Relaxed surfaces of MnFe14Si (Cmmm)

Miller indices refer to the conventional cell with roughly a = 5.7 Å, b = 8.0 Å, c = 8.0 Å. A slab's termination, or an adsorbate's site, needn't be the most stable one. Unless it was free, the lattice is the bulk crystal's, which may come from another functional.

A (001) slab (28 Fe, 2 Mn and 2 Si atoms, net moment 80.1 μB), relaxed in r2SCAN with the first 16 atoms held:
32
Lattice="4.9554 0 0 -1.6196 4.6833 0 0 0 28.447" pbc="T T F"
Fe 0 0 11.179
Fe 2.478 0 11.179
Fe -0.81 2.342 11.179
Fe 1.668 2.342 11.179
Fe 0.838 1.176 13.167
Fe 3.311 1.172 13.228
Fe 0.025 3.512 13.228
Fe 2.498 3.507 13.167
Mn 0 0 15.219
Fe 2.478 0 15.219
Fe -0.81 2.342 15.219
Si 1.668 2.342 15.219
Fe 3.311 1.172 17.21
Fe 0.025 3.512 17.21
Fe 0.838 1.176 17.27
Fe 2.498 3.507 17.27
Mn 0 0 7.021
Fe 2.478 0 7.19
Fe -0.81 2.342 7.19
Si 1.668 2.342 7.242
Fe 3.303 1.177 9.12
Fe 0.033 3.506 9.12
Fe 0.82 1.151 9.201
Fe 2.516 3.532 9.201
Fe 0 0 19.275
Fe 2.478 0 19.254
Fe -0.81 2.342 19.254
Fe 1.668 2.342 19.266
Fe 3.306 1.175 21.249
Fe 0.029 3.509 21.249
Fe 0.827 1.161 21.258
Fe 2.509 3.522 21.258

A (111) slab (42 Fe, 3 Mn and 3 Si atoms, net moment 121.6 μB), relaxed in r2SCAN with the first 16 atoms held:
48
Lattice="4.9554 0 0 1.6196 9.3381 0 0 0 24.4451" pbc="T T F"
Fe 0.81 1.174 11.212
Si 3.287 1.174 11.212
Fe 2.457 3.534 11.233
Fe 4.93 3.483 11.198
Fe 1.62 5.843 11.212
Fe 4.097 5.843 11.212
Fe 3.264 8.203 11.226
Fe 5.737 8.153 11.192
Mn 0 0 13.238
Fe 2.478 0 13.238
Fe 1.645 2.31 13.223
Fe 4.118 2.365 13.25
Fe 0.81 4.669 13.238
Fe 3.287 4.669 13.238
Fe 2.457 6.973 13.227
Fe 4.93 7.028 13.253
Fe 0.826 1.14 7.139
Fe 3.301 1.191 7.213
Fe 2.522 3.545 7.169
Si 5.007 3.509 7.218
Fe 1.552 5.797 7.179
Fe 4.01 5.813 7.192
Fe 3.258 8.167 7.174
Fe 5.75 8.187 7.181
Fe 4.946 0.03 9.199
Mn 1.637 2.347 9.176
Fe 4.11 2.336 9.188
Fe 3.266 4.651 9.187
Fe 5.74 4.714 9.211
Fe 2.428 7.009 9.177
Fe 4.903 7.007 9.176
Fe 4.092 9.317 9.171
Si 3.158 8.235 15.108
Fe 3.308 1.153 15.237
Fe 0.834 1.199 15.304
Fe 2.494 3.509 15.269
Fe 4.966 3.493 15.263
Fe 1.712 5.868 15.298
Fe 4.196 5.863 15.347
Fe 5.635 8.106 15.42
Fe 2.887 7.049 17.113
Fe 0.839 4.598 17.194
Fe 4.186 9.289 17.202
Fe 1.697 2.306 17.286
Fe 4.161 2.303 17.279
Fe 3.305 4.609 17.325
Fe 1.708 9.304 17.259
Mn 5.369 7.038 17.925

A (010) slab (42 Fe, 3 Mn and 3 Si atoms, net moment 121.3 μB), relaxed in r2SCAN with the first 16 atoms held:
48
Lattice="5.7498 0 0 0 8.0789 0 0 0 24.3718" pbc="T T F"
Fe 1.437 0 11.178
Fe 4.312 0 11.178
Fe 0 1.991 11.179
Fe 2.875 1.991 11.176
Fe 1.437 4.039 11.178
Fe 4.312 4.039 11.178
Fe 0 6.088 11.179
Fe 2.875 6.088 11.176
Si 0 0 13.196
Mn 2.875 0 13.196
Fe 1.431 2.052 13.196
Fe 4.319 2.052 13.196
Fe 0 4.039 13.196
Fe 2.875 4.039 13.196
Fe 1.431 6.027 13.196
Fe 4.319 6.027 13.196
Fe 1.467 0 7.039
Fe 4.283 0 7.039
Fe 0 2.016 7.201
Fe 2.875 2.002 7.205
Fe 1.453 4.039 7.162
Fe 4.297 4.039 7.162
Fe 0 6.063 7.201
Fe 2.875 6.077 7.205
Mn 0 0 9.101
Si 2.875 0 9.148
Fe 1.452 2.045 9.165
Fe 4.298 2.045 9.165
Fe 0 4.039 9.159
Fe 2.875 4.039 9.165
Fe 1.452 6.034 9.165
Fe 4.298 6.034 9.165
Fe 1.42 0 15.224
Fe 4.33 0 15.224
Fe 0 1.989 15.222
Fe 2.875 1.992 15.211
Fe 1.427 4.039 15.205
Fe 4.323 4.039 15.205
Fe 0 6.09 15.222
Fe 2.875 6.087 15.211
Si 2.875 0 17.196
Fe 1.481 2.071 17.2
Fe 4.268 2.071 17.2
Fe 0 4.039 17.219
Fe 2.875 4.039 17.17
Fe 1.481 6.008 17.2
Fe 4.268 6.008 17.2
Mn 0 0 17.373

A (110) slab (42 Fe, 3 Mn and 3 Si atoms, net moment 121.5 μB), relaxed in r2SCAN with the first 16 atoms held:
48
Lattice="4.9554 0 0 0 8.0789 0 0 0 27.1643" pbc="T T F"
Si 1.668 0 11.823
Fe 4.146 0 11.823
Fe 1.668 4.039 11.823
Fe 4.146 4.039 11.823
Fe 0.025 1.991 12.993
Fe 2.498 2.052 12.989
Fe 2.498 6.027 12.989
Fe 0.025 6.088 12.993
Fe 0.858 0 14.165
Mn 3.336 0 14.165
Fe 0.858 4.039 14.165
Fe 3.336 4.039 14.165
Fe 1.691 1.991 15.337
Fe 4.174 2.052 15.341
Fe 4.174 6.027 15.341
Fe 1.691 6.088 15.337
Fe 0.699 0 7.097
Fe 0.71 4.039 7.202
Fe 3.165 4.039 7.203
Si 3.205 0 7.351
Fe 4.209 2.051 8.208
Fe 4.209 6.028 8.208
Fe 1.725 1.966 8.251
Fe 1.725 6.113 8.251
Fe 2.447 0 9.549
Mn 4.94 0 9.469
Fe 0.007 4.039 9.472
Fe 2.481 4.039 9.471
Fe 3.32 1.996 10.649
Fe 3.32 6.083 10.649
Fe 0.84 2.051 10.661
Fe 0.84 6.028 10.661
Si 0.002 0 16.49
Fe 2.492 0 16.539
Fe 0.05 4.039 16.5
Fe 2.531 4.039 16.485
Fe 0.89 2.023 17.668
Fe 3.373 1.985 17.674
Fe 0.89 6.056 17.668
Fe 3.373 6.094 17.674
Fe 1.688 4.039 18.824
Fe 4.18 0 18.903
Fe 4.168 4.039 18.877
Mn 1.707 0 19.017
Fe 0.257 1.99 19.947
Fe 0.257 6.089 19.947
Fe 2.749 2.19 19.984
Fe 2.749 5.889 19.984

A (021) slab (42 Fe, 3 Mn and 3 Si atoms, net moment 123.5 μB), relaxed in r2SCAN with the first 16 atoms held:
48
Lattice="5.7498 0 0 -2.8749 9.031 0 0 0 24.1975" pbc="T T F"
Fe 1.444 1.835 10.753
Fe 4.306 1.835 10.753
Fe 0 6.349 10.751
Fe 2.875 6.348 10.753
Fe 0 3.614 11.642
Fe 2.875 3.614 11.642
Fe -1.437 8.129 11.642
Fe 1.437 8.129 11.642
Fe 0 0.878 12.532
Fe 2.875 0.879 12.53
Fe -1.444 5.392 12.53
Fe 1.444 5.392 12.53
Fe 1.437 2.712 13.447
Fe 4.312 2.712 13.447
Mn 0 7.227 13.447
Si 2.875 7.227 13.447
Fe 1.461 3.543 7.215
Fe 4.289 3.543 7.215
Fe 0 8.066 7.196
Fe 2.875 8.076 7.226
Fe 1.462 0.935 7.925
Fe 4.288 0.935 7.925
Fe 0 5.407 7.987
Fe 2.875 5.429 7.98
Fe 0 2.7 8.917
Fe 2.875 2.675 8.943
Fe -1.411 7.206 8.913
Fe 1.411 7.206 8.913
Mn 0 0.019 9.796
Si 2.875 0.027 9.839
Fe -1.438 4.53 9.827
Fe 1.438 4.53 9.827
Fe 1.433 0.028 14.35
Fe 4.317 0.028 14.35
Fe 0 4.526 14.362
Fe 2.875 4.545 14.379
Fe 0 1.823 15.251
Fe 2.875 1.822 15.252
Fe -1.454 6.348 15.258
Fe 1.454 6.348 15.258
Fe 2.875 8.163 16.096
Fe 1.465 3.565 16.203
Fe 4.285 3.565 16.203
Fe 0 8.086 16.188
Si 0 5.376 16.852
Fe 1.449 0.963 16.95
Fe 4.301 0.963 16.95
Mn 2.875 5.589 17.196

A (011) slab (56 Fe, 4 Mn and 4 Si atoms, net moment 165.2 μB), relaxed in r2SCAN with the first 32 atoms held:
64
Lattice="5.7498 0 0 0 11.4206 0 0 0 24.3171" pbc="T T F"
Fe 1.444 1.451 10.04
Fe 4.306 1.451 10.04
Fe 1.437 4.284 10.018
Fe 4.312 4.284 10.018
Fe 1.431 7.116 9.995
Fe 4.319 7.116 9.995
Fe 1.437 9.994 10.018
Fe 4.312 9.994 10.018
Fe 0 2.857 11.445
Fe 2.875 2.857 11.445
Si 0 8.568 11.445
Mn 2.875 8.568 11.445
Fe 0 11.401 11.426
Fe 2.875 11.403 11.424
Fe 0 5.734 11.465
Fe 2.875 5.732 11.467
Fe 1.437 1.431 12.873
Fe 4.312 1.431 12.873
Fe 1.444 4.264 12.85
Fe 4.306 4.264 12.85
Fe 1.437 7.141 12.873
Fe 4.312 7.141 12.873
Fe 1.431 10.019 12.895
Fe 4.319 10.019 12.895
Fe 0 0.005 14.3
Fe 2.875 0.005 14.3
Fe 0 2.879 14.322
Fe 2.875 2.881 14.32
Mn 0 5.715 14.3
Si 2.875 5.715 14.3
Fe 2.875 8.549 14.281
Fe 0 8.55 14.279
Fe 1.435 1.502 7.149
Fe 4.315 1.502 7.149
Fe 1.399 9.91 7.136
Fe 4.351 9.91 7.136
Fe 1.457 4.268 7.203
Fe 4.293 4.268 7.203
Fe 1.449 7.172 7.205
Fe 4.301 7.172 7.205
Mn 0 0.004 8.562
Si 2.875 0.007 8.619
Fe 0 2.834 8.554
Fe 2.875 2.81 8.568
Fe 0 5.708 8.551
Fe 2.875 5.7 8.555
Fe 0 8.584 8.594
Fe 2.875 8.611 8.586
Fe 1.456 1.412 15.731
Fe 4.293 1.412 15.731
Fe 1.427 9.989 15.743
Fe 4.323 9.989 15.743
Fe 1.467 4.306 15.773
Fe 4.283 4.306 15.773
Fe 1.448 7.16 15.777
Fe 4.302 7.16 15.777
Si 0 2.841 16.952
Fe 0 0.04 17.067
Fe 0 5.658 17.082
Fe 2.875 5.754 17.092
Fe 0 8.509 17.109
Fe 2.875 8.564 17.099
Fe 2.875 11.389 17.075
Mn 2.875 2.864 17.328

A (100) slab (56 Fe, 4 Mn and 4 Si atoms, net moment 165.6 μB), relaxed in r2SCAN with the first 32 atoms held:
64
Lattice="8.0724 0 0 0 8.0789 0 0 0 24.3487" pbc="T T F"
Mn 0 0 10.015
Si 4.036 0 10.015
Fe 2.019 1.991 10.015
Fe 6.053 1.991 10.015
Fe 0 4.039 10.015
Fe 4.036 4.039 10.015
Fe 2.019 6.088 10.015
Fe 6.053 6.088 10.015
Fe 4.036 2.052 11.446
Fe 4.036 6.027 11.446
Fe 2.018 0 11.452
Fe 6.054 0 11.452
Fe 0 2.052 11.459
Fe 2.018 4.039 11.452
Fe 6.054 4.039 11.452
Fe 0 6.027 11.459
Si 0 0 12.89
Mn 4.036 0 12.89
Fe 2.017 1.991 12.89
Fe 6.056 1.991 12.89
Fe 0 4.039 12.89
Fe 4.036 4.039 12.89
Fe 2.017 6.088 12.89
Fe 6.056 6.088 12.89
Fe 2.018 0 14.327
Fe 6.054 0 14.327
Fe 0 2.052 14.321
Fe 4.036 2.052 14.334
Fe 2.018 4.039 14.327
Fe 6.054 4.039 14.327
Fe 0 6.027 14.321
Fe 4.036 6.027 14.334
Mn 4.036 0 6.869
Fe 1.98 1.984 7.205
Fe 6.092 1.984 7.205
Fe 0 4.039 7.222
Fe 4.036 4.039 7.204
Fe 1.98 6.095 7.205
Fe 6.092 6.095 7.205
Si 0 0 7.349
Fe 2.062 0 8.546
Fe 6.01 0 8.546
Fe 4.036 2.012 8.522
Fe 4.036 6.067 8.522
Fe 0 2.054 8.558
Fe 2.025 4.039 8.551
Fe 6.048 4.039 8.551
Fe 0 6.025 8.558
Si 4.036 0 15.67
Mn 0 0 15.773
Fe 2.041 1.971 15.788
Fe 6.031 1.971 15.788
Fe 0 4.039 15.789
Fe 4.036 4.039 15.8
Fe 2.041 6.107 15.788
Fe 6.031 6.107 15.788
Fe 2.031 0 17.219
Fe 6.042 0 17.219
Fe 0 2.069 17.183
Fe 4.036 2.061 17.182
Fe 2.015 4.039 17.155
Fe 6.058 4.039 17.155
Fe 0 6.01 17.183
Fe 4.036 6.018 17.182
